Relaxed structures: In0.375Ga0.625As/In0.5625Ga0.4375P on In0.25Ga0.75As(001)

Each layer is strained to the substrate's lattice, and an alloy is one quasirandom cell.

A superlattice of the two layers (As24Ga26In22P24), relaxed in r2SCAN:
96
Lattice="8.1459 0 0 0 8.1459 0 0 0 34.4457" pbc="T T T"
Ga 4.09 4.122 0.681
Ga 8.128 4.129 0.657
Ga 4.091 8.088 0.696
In 8.13 8.096 0.684
As 2.033 4.161 2.041
As 6.112 4.184 2.076
As 6.005 8.035 2.194
As 2.142 8.051 2.159
In 2.076 2.072 3.602
In 6.071 2.074 3.606
Ga 2.071 6.066 3.592
Ga 6.076 6.068 3.629
As 0.009 6.101 4.958
As 0.002 2.027 5.132
As 4.065 5.998 5.076
As 4.072 2.138 5.252
In 0.003 4.11 6.65
Ga 4.07 4.108 6.661
In 0.003 8.092 6.656
In 4.07 8.1 6.657
As 2.137 4.09 8.162
As 6.009 4.092 8.158
As 2.037 8.137 8.276
As 6.109 8.136 8.272
Ga 2.07 2.074 9.599
Ga 6.077 2.074 9.598
Ga 2.07 6.079 9.598
Ga 6.077 6.079 9.597
As 0.001 6.012 10.917
As 0.002 2.142 10.954
As 4.073 6.105 11.02
As 4.072 2.038 11.058
Ga 0.003 4.104 12.422
Ga 4.072 4.099 12.434
In 0.004 8.126 12.439
Ga 4.072 8.116 12.437
As 6.11 4.145 13.815
As 2.038 4.153 13.826
As 2.148 8.061 13.93
As 6.001 8.069 13.919
Ga 6.073 6.075 15.325
In 2.083 2.066 15.396
In 6.065 2.067 15.397
Ga 2.079 6.074 15.358
As 8.132 6.121 16.672
As 4.096 6.004 16.811
As 0.001 2.008 16.918
As 4.073 2.138 17.056
Ga 4.093 4.141 18.427
In 8.127 4.139 18.362
In 4.092 8.075 18.434
In 8.122 8.062 18.433
P 2.12 4.195 19.75
P 6.029 4.105 19.825
P 2.034 8.025 19.914
P 6.107 8.128 19.988
In 2.046 2.092 21.2
Ga 6.092 2.099 21.188
Ga 2.05 6.051 21.21
Ga 6.094 6.059 21.213
P 4.075 6.013 22.508
P 8.142 6.001 22.486
P 4.185 2.139 22.593
P 8.028 2.146 22.571
Ga 4.109 4.108 23.924
Ga 8.107 4.107 23.918
In 4.109 8.118 23.936
In 8.102 8.116 23.937
P 2.036 4.076 25.161
P 6.108 4.179 25.281
P 2.042 0.01 25.368
P 6.095 8.041 25.487
In 2.057 2.107 26.773
In 6.095 2.096 26.778
In 2.053 6.052 26.767
Ga 6.096 6.05 26.767
P 8.035 6.077 28.124
P 0.004 2.053 28.242
P 4.187 5.994 28.198
P 4.076 2.153 28.315
In 4.114 8.113 29.645
Ga 4.116 4.108 29.659
In 8.107 4.103 29.7
In 8.101 8.104 29.655
P 2.156 4.181 31.005
P 5.99 4.068 31.133
P 2.038 8.035 31.098
P 6.103 0.011 31.226
In 2.073 2.064 32.434
Ga 2.078 6.077 32.419
Ga 6.073 6.084 32.439
Ga 6.065 2.069 32.494
P 0.005 6.006 33.658
P 8.055 2.142 33.801
P 4.073 6.109 33.774
P 4.156 2.03 33.918
